Relaxed crystal structures

Ca2Pt7InP3 (I-4m2), relaxed in r2SCAN:
{"group": "I-4m2", "cell": {"a": 4.045, "c": 27.257}, "sites": [["Ca", "4e", 0, 0, 0.3322], ["Pt", "2a", 0, 0, 0], ["Pt", "4e", 0, 0, 0.2077], ["Pt", "4f", 0, 0.5, 0.0757], ["Pt", "4f", 0, 0.5, 0.5774], ["In", "2b", 0, 0, 0.5], ["P", "2c", 0, 0.5, 0.25], ["P", "4e", 0, 0, 0.1241]]}

MgNiP (Pnma), relaxed in r2SCAN:
{"group": "Pnma", "cell": {"a": 6.248, "b": 3.812, "c": 6.766}, "sites": [["Mg", "4c", 0.0096, 0.25, 0.1854], ["Ni", "4c", 0.1549, 0.25, 0.5662], ["P", "4c", 0.2849, 0.25, 0.8878]]}

Sr2Rh6P5 (I4/mmm), relaxed in r2SCAN:
{"group": "I4/mmm", "cell": {"a": 3.92, "c": 29.413}, "sites": [["Sr", "4e", 0, 0, 0.1466], ["Rh", "4d", 0, 0.5, 0.25], ["Rh", "8g", 0, 0.5, 0.048], ["P", "2a", 0, 0, 0], ["P", "4e", 0, 0, 0.2936], ["P", "4e", 0, 0, 0.4098]]}
